Relaxed structures: P42/mnm TaO2(110) on Cmcm BaPdS2(010)

2 cells of TaO2(110) on 1 of BaPdS2(010), with [001] along [001]; the film is strained by −1.8% and −3.1% in the plane and +0.9% along its normal. The learned potential PET-MAD placed the film on the substrate, for up to three pairs of terminations. DFT then relaxed up to 6 Å on each side of the interface, with the rest of the substrate held and the rest of the film rigid, and the same atoms of each slab alone.

The interface (10 Ba, 32 O, 10 Pd, 20 S and 16 Ta atoms), relaxed in r2SCAN+rVV10:
88
Lattice="5.6048 0 0 0 6.7771 0 0 0 53.76" pbc="T T F"
Ba 1.395 3.394 6.907
S 4.201 1.616 7.241
S 4.202 5.174 7.243
Pd 2.806 0.006 8.294
Pd 5.601 0.007 8.291
S 1.401 1.62 9.362
S 1.4 5.168 9.362
Ba 4.206 3.389 9.938
Ba 1.401 0 12.065
S 4.204 1.78 12.642
S 4.204 4.997 12.642
Pd 0 3.389 13.67
Pd 2.802 3.389 13.67
S 1.401 1.78 14.698
S 1.401 4.997 14.698
Ba 4.204 0 15.275
Ba 1.401 3.389 17.399
S 4.204 1.609 17.975
S 4.204 5.168 17.975
Pd 0 0 19.003
Pd 2.802 0 19.003
S 1.401 1.609 20.032
S 1.401 5.168 20.032
Ba 4.204 3.389 20.608
Ba 1.401 0 22.732
S 4.204 1.78 23.308
S 4.204 4.997 23.308
Pd 0 3.389 24.337
Pd 2.802 3.389 24.337
S 1.401 1.78 25.365
S 1.401 4.997 25.365
Ba 4.204 0 25.941
Ba 1.429 3.408 28.019
S 4.226 1.819 28.454
S 4.252 5.216 28.827
Pd 0.038 0.196 29.51
Pd 2.849 0.177 29.531
S 1.447 1.657 30.599
Ba 4.255 3.087 31.346
S 1.55 5.097 32.706
O 0.155 1.94 33.426
O 2.89 1.924 33.424
O 4.317 3.877 34.528
O 4.318 6.611 34.501
Ta 0.239 5.242 34.732
Ta 4.331 1.81 34.768
Ta 1.524 1.906 34.775
Ta 2.824 5.244 34.898
O 1.53 0.016 35.153
O 1.521 3.74 35.349
O 0.009 1.84 36.291
O 3.05 1.849 36.279
O 0.065 5.316 36.732
O 2.923 5.315 36.849
Ta 0.243 1.898 38.266
Ta 2.887 1.897 38.261
O 4.356 3.321 38.32
Ta 1.377 5.289 38.288
Ta 4.35 5.293 38.339
O 4.357 0.479 38.363
O 1.611 0.405 38.467
O 1.614 3.395 38.452
O 0.12 5.29 39.854
O 2.923 5.29 39.854
O 0.12 1.896 40.331
O 2.923 1.896 40.331
Ta 1.522 1.897 41.797
Ta 4.325 1.897 41.797
Ta 0.121 5.285 41.876
Ta 2.923 5.285 41.876
O 1.522 3.835 42.002
O 4.324 3.835 42.002
O 1.52 6.738 42.019
O 4.322 6.738 42.019
O 0.12 1.906 43.358
O 2.922 1.906 43.358
O 0.123 5.268 44.051
O 2.925 5.268 44.051
Ta 0.13 1.879 45.202
Ta 2.933 1.879 45.202
Ta 1.526 5.261 45.56
Ta 4.329 5.261 45.56
O 1.528 0.519 45.708
O 4.33 0.519 45.708
O 1.528 3.232 45.736
O 4.33 3.232 45.736
O 0.125 5.282 46.841
O 2.928 5.282 46.841

The strained slab of P42/mnm TaO2(110) alone (32 O and 16 Ta atoms), relaxed in r2SCAN+rVV10:
48
Lattice="5.6048 0 0 0 6.7771 0 0 0 26.88" pbc="T T F"
O 2.909 1.756 6.621
O 0.139 2.122 6.622
O 4.275 3.937 7.708
O 4.365 6.714 7.71
Ta 1.524 1.94 7.924
Ta 4.324 1.935 7.907
O 1.568 3.985 7.852
O 1.506 6.668 7.858
Ta 0.062 5.301 8.235
Ta 2.996 5.346 8.316
O 2.927 1.92 9.431
O 0.123 1.955 9.432
O 0.194 5.298 10.065
O 2.896 5.324 10.143
O 4.324 0.438 11.34
O 4.313 3.422 11.358
O 1.529 0.512 11.542
Ta 0.051 1.929 11.6
Ta 3.002 1.929 11.602
O 1.538 3.346 11.553
Ta 1.478 5.317 11.682
Ta 4.414 5.319 11.684
O 0.139 5.32 13.175
O 2.942 5.32 13.175
O 0.139 1.926 13.652
O 2.942 1.926 13.652
Ta 1.542 1.927 15.118
Ta 4.344 1.927 15.118
Ta 0.14 5.316 15.197
Ta 2.942 5.316 15.197
O 1.541 3.865 15.323
O 4.343 3.865 15.323
O 1.539 6.768 15.34
O 4.341 6.768 15.34
O 0.139 1.936 16.68
O 2.942 1.936 16.68
O 0.142 5.298 17.372
O 2.945 5.298 17.372
Ta 0.149 1.909 18.523
Ta 2.952 1.909 18.523
Ta 1.545 5.291 18.881
Ta 4.348 5.291 18.881
O 1.547 0.549 19.029
O 4.349 0.549 19.029
O 1.547 3.262 19.057
O 4.349 3.262 19.057
O 0.144 5.312 20.162
O 2.947 5.312 20.162
